Relaxed surfaces of BiMg2VO6 (Pnma)

Miller indices refer to the conventional cell with roughly a = 12.2 Å, b = 5.4 Å, c = 7.9 Å. A slab's termination, or an adsorbate's site, needn't be the most stable one. Unless it was free, the lattice is the bulk crystal's, which may come from another functional.

A (301) slab (12 Bi, 24 Mg, 72 O and 12 V atoms), relaxed in r2SCAN with the first 46 atoms held:
120
Lattice="5.4505 0 0 0 26.7009 0 0 0 25.5553" pbc="T T F"
Mg 1.363 26.464 10.766
O 1.363 4.244 10.918
O 4.088 5.625 10.908
O 1.363 16.864 11.019
O 4.088 18.245 11.009
Mg 4.088 22.726 11.161
Mg 4.088 9.403 11.305
Bi 4.088 1.843 11.729
Bi 4.088 15.361 11.815
O 4.088 20.867 11.884
O 0.015 13.6 12.086
O 2.71 13.6 12.086
O 2.74 0.173 12.234
O 5.436 0.173 12.234
O 2.772 23.889 12.216
O 5.403 23.889 12.216
O 2.772 10.633 12.264
O 5.403 10.633 12.264
V 4.088 19.249 12.36
V 4.088 6.174 12.503
O 4.088 7.857 12.539
Mg 4.088 12.166 12.602
Mg 4.088 25.383 12.663
Mg 1.363 4.133 12.893
Mg 1.363 17.35 12.954
O 1.363 21.659 13.016
V 1.363 23.342 13.053
V 1.363 10.267 13.195
O 0.015 2.642 13.321
O 2.71 2.642 13.321
O 0.047 5.627 13.34
O 2.678 5.627 13.34
O 0.047 18.883 13.291
O 2.678 18.883 13.291
O 2.74 15.916 13.469
O 5.436 15.916 13.469
O 1.363 8.649 13.671
Bi 1.363 14.155 13.74
Bi 1.363 0.972 13.827
Mg 1.363 20.113 14.251
Mg 1.363 6.79 14.394
O 1.363 11.271 14.546
O 4.088 12.652 14.536
O 1.363 23.891 14.647
O 4.088 25.272 14.637
Mg 4.088 3.052 14.789
O 4.088 10.93 7.587
O 4.088 24.388 7.6
O 4.088 13.691 7.992
O 4.088 0.45 8.053
Mg 4.088 2.287 8.105
Mg 4.088 15.533 8.118
Bi 4.088 21.563 8.136
Bi 4.088 8.326 8.173
O 2.754 6.625 8.5
O 5.422 6.625 8.5
O 2.785 3.59 8.618
O 5.391 3.59 8.618
O 2.791 16.893 8.56
O 5.384 16.893 8.56
O 2.782 19.918 8.632
O 5.394 19.918 8.632
V 4.088 12.128 8.704
V 4.088 25.561 8.728
Mg 4.088 5.244 8.961
Mg 4.088 18.456 9.019
O 1.363 14.719 9.394
V 1.363 16.383 9.404
V 1.363 3.269 9.558
Mg 1.363 23.824 9.635
O 0.039 11.92 9.726
O 2.686 11.92 9.726
O 0.016 22.372 9.686
O 2.709 22.372 9.686
O 0.047 25.352 9.745
O 2.679 25.352 9.745
O 2.727 8.967 9.818
O 5.449 8.967 9.818
Mg 1.363 10.416 9.787
Bi 1.363 7.13 10.016
O 1.363 1.656 10.06
Bi 1.363 20.561 10.082
Mg 1.363 13.16 10.584
Mg 4.088 16.356 14.971
O 4.088 1.159 15.496
Bi 4.088 8.955 15.473
Bi 4.088 22.386 15.539
O 0.002 20.549 15.737
O 2.723 20.549 15.737
O 2.772 4.164 15.81
O 5.404 4.164 15.81
O 2.764 17.596 15.83
O 5.412 17.596 15.83
Mg 4.088 19.1 15.768
Mg 4.088 5.692 15.92
O 2.741 7.144 15.869
O 5.435 7.144 15.869
V 4.088 26.247 15.997
V 4.088 13.133 16.151
O 4.088 14.797 16.161
Mg 1.363 11.06 16.536
Mg 1.363 24.272 16.595
V 1.363 3.954 16.827
O 0.056 9.598 16.923
O 2.669 9.598 16.923
V 1.363 17.388 16.851
O 0.06 25.926 16.937
O 2.665 25.926 16.937
O 0.066 12.623 16.996
O 2.659 12.623 16.996
O 0.029 22.891 17.055
O 2.697 22.891 17.055
Bi 1.363 7.953 17.419
Mg 1.363 13.983 17.437
Bi 1.363 21.19 17.382
Mg 1.363 0.528 17.45
O 1.363 2.365 17.502
O 1.363 15.825 17.563
O 1.363 5.128 17.955
O 1.363 18.586 17.968

A (212) slab (16 Bi, 32 Mg, 96 O and 16 V atoms), relaxed in r2SCAN with the first 78 atoms held:
160
Lattice="13.4676 0 0 -4.644 13.8211 0 0 0 26.9813" pbc="T T F"
O 3.982 0.674 11.06
O 4.52 4.278 11.191
O 1.636 7.725 11.153
O 0.302 2.247 11.333
O -2.083 9.197 11.257
O 6.857 12.821 11.344
O 9.241 5.87 11.421
Mg 2.257 1.678 11.55
Mg -0.118 8.725 11.538
V 5.656 11.594 11.544
O 5.422 7.309 11.589
O 9.296 10.956 11.636
O 7.768 0.555 11.651
Bi 5.808 1.649 11.82
V 8.16 4.567 11.767
O 6.372 10.104 11.879
Mg 8.822 12.859 11.893
Mg 11.197 6.017 12.011
Bi 3.596 8.489 11.955
Mg 7.147 8.284 12.134
Bi 1.28 5.812 12.19
Mg 9.522 1.441 12.251
O 11.972 4.197 12.265
Bi -0.931 12.652 12.325
V 10.184 9.734 12.378
O 9.048 3.344 12.509
O -2.892 13.746 12.494
V -0.78 2.707 12.601
Mg 4.994 5.576 12.606
O -0.546 6.992 12.556
Mg 2.619 12.622 12.595
O 9.103 8.431 12.724
O 11.487 1.48 12.8
O 4.575 12.054 12.812
O 6.959 5.103 12.888
O 3.241 6.576 12.991
O 0.356 10.023 12.953
O 0.894 13.626 13.084
O 3.032 2.509 13.189
O -2.568 10.309 13.792
O 8.393 13.013 13.897
O 0.108 2.796 14.028
O 10.691 6.243 13.99
O 6.973 7.715 14.093
O 9.357 0.765 14.169
O 2.445 11.338 14.181
O 4.829 4.388 14.257
Mg 11.313 0.196 14.386
O 1.011 5.826 14.425
Mg 8.938 7.242 14.375
V 1.244 10.111 14.381
O 4.884 9.474 14.472
O -1.287 12.893 14.487
V 3.748 3.084 14.604
Bi 1.396 0.166 14.656
O 1.96 8.622 14.716
Mg 4.41 11.377 14.73
Mg 6.785 4.534 14.848
Bi -0.815 7.006 14.792
Bi 10.336 4.33 15.026
Mg 2.735 6.801 14.97
O 7.56 2.714 15.102
Mg 0.466 13.78 15.088
V 5.772 8.251 15.214
Bi 8.124 11.17 15.162
O 4.636 1.862 15.346
O 6.164 12.264 15.331
V 8.276 1.224 15.437
Mg 0.582 4.094 15.443
O 8.51 5.51 15.393
Mg -1.793 11.14 15.432
O 4.691 6.948 15.561
O 0.163 10.571 15.649
O 2.431 13.819 15.637
O 2.547 3.621 15.725
O -1.171 5.093 15.828
O 9.412 8.54 15.79
O -3.517 12.144 15.921
O -1.672 5.042 7.895
O 9.438 11.881 7.939
O 2.479 0.272 8.291
O 8.453 2.239 8.321
O 0.27 7.127 8.399
O 6.08 9.277 8.427
O 4.882 3.733 8.526
O 2.484 10.538 8.467
O 0.589 12.506 8.735
Mg 6.681 3.066 8.827
O 12.15 2.204 8.947
O 9.858 9.106 8.939
Mg 4.317 10.1 8.862
V -0.847 5.979 8.995
V -3.202 12.921 8.963
Mg 4.283 0.33 9.121
Bi 10.326 3.182 9.129
Mg 2.041 7.381 9.232
Bi 8.091 10.143 9.236
O 3.045 5.673 9.314
Bi 5.785 7.369 9.363
Bi 8.13 0.364 9.462
Mg 0.424 3.05 9.513
Mg -1.923 10.054 9.454
V 1.264 11.154 9.482
O 6.129 1.337 9.621
V 3.709 4.163 9.692
O 3.835 8.363 9.696
O 0.045 9.92 9.81
O 2.432 2.959 9.872
O -2.165 11.944 9.914
O 0.1 4.916 9.958
O -4.415 13.64 10.041
Mg 11.906 0.628 10.124
O -2.057 6.673 10.097
Mg 9.625 7.492 10.092
O 4.83 11.549 10.071
O 7.717 8.093 10.216
O 10.013 1.305 10.301
O 7.45 4.048 10.33
O 1.944 11.663 10.966
O 11.988 1.155 16.015
O 6.482 8.771 16.652
O 3.919 11.514 16.68
O 6.215 4.726 16.765
O 9.101 1.27 16.91
Mg 4.307 5.326 16.889
O 2.522 6.145 16.884
Mg 2.026 12.19 16.858
O 0.235 13 16.94
O 0.364 7.902 17.024
O 2.629 0.875 17.067
O -1.968 9.86 17.109
O 0.419 2.898 17.171
O 10.097 4.455 17.286
V 10.223 8.656 17.289
O 7.803 11.481 17.36
V 12.668 1.664 17.499
Mg 2.387 2.765 17.527
Mg 0.04 9.768 17.468
Bi 5.802 12.454 17.52
Bi 8.147 5.449 17.618
Bi 5.841 2.675 17.745
Mg -1.577 5.437 17.75
O 10.887 7.145 17.668
Bi 3.606 9.636 17.853
Mg -3.819 12.489 17.86
O 4.074 3.713 18.042
V 1.312 6.839 17.986
O 1.782 10.614 18.035
V -0.977 13.718 18.018
Mg 9.615 2.718 18.119
O 13.343 0.312 18.246
Mg 7.251 9.752 18.154
O 11.448 2.281 18.515
O 9.05 9.085 18.455
O 7.852 3.541 18.554
O 0.195 5.691 18.583
O 5.479 10.579 18.66
O -2.014 12.546 18.69
O 4.494 0.937 19.043
O 2.136 7.777 19.086

A (011) slab (12 Bi, 24 Mg, 72 O and 12 V atoms), relaxed in r2SCAN:
120
Lattice="9.6048 0 0 0 12.2493 0 0 0 28.0062" pbc="T T F"
O 5.413 9.141 7.42
O 0.611 9.233 7.42
O 6.332 6.503 7.735
O 1.529 11.871 7.735
O 2.659 6.372 8.146
O 7.461 12.002 8.146
Mg 9.297 0.151 8.172
Mg 4.495 5.974 8.172
V 6.087 8.109 8.434
V 1.284 10.265 8.434
Bi 5.934 1.021 8.741
Bi 1.132 5.104 8.741
O 4.076 0.012 8.899
O 8.878 6.112 8.899
Mg 2.313 0.949 9.159
Mg 7.115 5.175 9.159
O 0.341 1.587 9.305
O 5.143 4.538 9.305
O 7.329 8.854 9.392
O 2.526 9.52 9.392
O 2.989 2.824 9.492
O 7.791 3.301 9.492
O 4.816 7.539 9.577
O 0.014 10.835 9.577
Mg 2.828 7.612 9.814
Mg 7.631 10.762 9.814
V 8.985 2.533 10.415
V 4.183 3.591 10.415
O 1.396 6.327 10.458
O 6.198 12.047 10.458
Bi 8.91 7.381 10.629
Bi 4.108 10.993 10.629
O 7.116 6.145 10.956
O 2.313 12.229 10.956
O 5.193 2.422 11.099
O 0.391 3.703 11.099
Mg 5.432 7.207 11.503
Mg 0.629 11.167 11.503
O 8.252 1.554 11.631
O 3.449 4.571 11.631
O 3.46 7.608 11.829
O 8.263 10.766 11.829
Mg 6.194 0.963 12.055
Mg 1.392 5.162 12.055
O 6.4 8.771 12.247
O 1.598 9.603 12.247
O 9.285 6.194 12.605
O 4.483 12.18 12.605
Bi 2.708 1.101 12.889
Bi 7.511 5.024 12.889
V 2.648 8.546 13.023
V 7.451 9.828 13.023
O 0.796 0.019 13.207
O 5.598 6.106 13.207
Mg 8.763 1.138 13.637
Mg 3.96 4.987 13.637
O 6.789 1.402 13.896
O 1.986 4.722 13.896
O 8.601 9.004 13.931
O 3.799 9.37 13.931
O 9.55 2.879 14.076
O 4.748 3.246 14.076
O 1.758 7.527 14.11
O 6.56 10.847 14.11
Mg 9.389 7.263 14.369
Mg 4.586 11.111 14.369
O 7.751 6.143 14.799
O 2.948 12.231 14.799
V 5.898 2.421 14.983
V 1.096 3.704 14.983
Bi 5.838 7.225 15.117
Bi 1.036 11.149 15.117
O 8.866 0.069 15.401
O 4.064 6.055 15.401
O 2.146 2.646 15.759
O 6.949 3.479 15.759
Mg 2.352 7.088 15.951
Mg 7.155 11.286 15.951
O 5.086 1.484 16.177
O 0.284 4.641 16.177
O 0.295 7.678 16.375
O 5.097 10.696 16.375
Mg 3.115 1.083 16.504
Mg 7.917 5.042 16.504
O 3.353 8.546 16.907
O 8.156 9.828 16.907
O 1.431 0.02 17.05
O 6.233 6.104 17.05
Bi 9.241 1.257 17.377
Bi 4.439 4.868 17.377
O 7.151 0.202 17.549
O 2.349 5.922 17.549
V 9.166 8.658 17.591
V 4.364 9.716 17.591
Mg 5.718 1.487 18.192
Mg 0.916 4.638 18.192
O 3.73 1.414 18.43
O 8.533 4.71 18.43
O 5.558 8.948 18.514
O 0.755 9.426 18.514
O 1.218 2.729 18.614
O 6.02 3.396 18.614
O 8.206 7.711 18.702
O 3.403 10.663 18.702
Mg 6.234 7.074 18.847
Mg 1.431 11.3 18.847
O 4.471 6.137 19.107
O 9.273 12.237 19.107
Bi 2.612 7.146 19.265
Bi 7.415 11.228 19.265
V 2.46 1.985 19.572
V 7.262 4.14 19.572
Mg 8.854 6.275 19.835
Mg 4.052 12.099 19.835
O 5.888 0.247 19.86
O 1.086 5.878 19.86
O 2.215 0.378 20.271
O 7.017 5.747 20.271
O 3.134 3.016 20.586
O 7.936 3.109 20.586
